Relaxed crystal structures

KSb4O6I (P6/mmm), relaxed in r2SCAN+rVV10:
{"group": "P6/mmm", "cell": {"a": 5.747, "c": 9.309}, "sites": [["K", "1a", 0, 0, 0], ["Sb", "4h", "1/3", "2/3", 0.2832], ["O", "6i", 0.5, 0, 0.1689], ["I", "1b", 0, 0, 0.5]]}
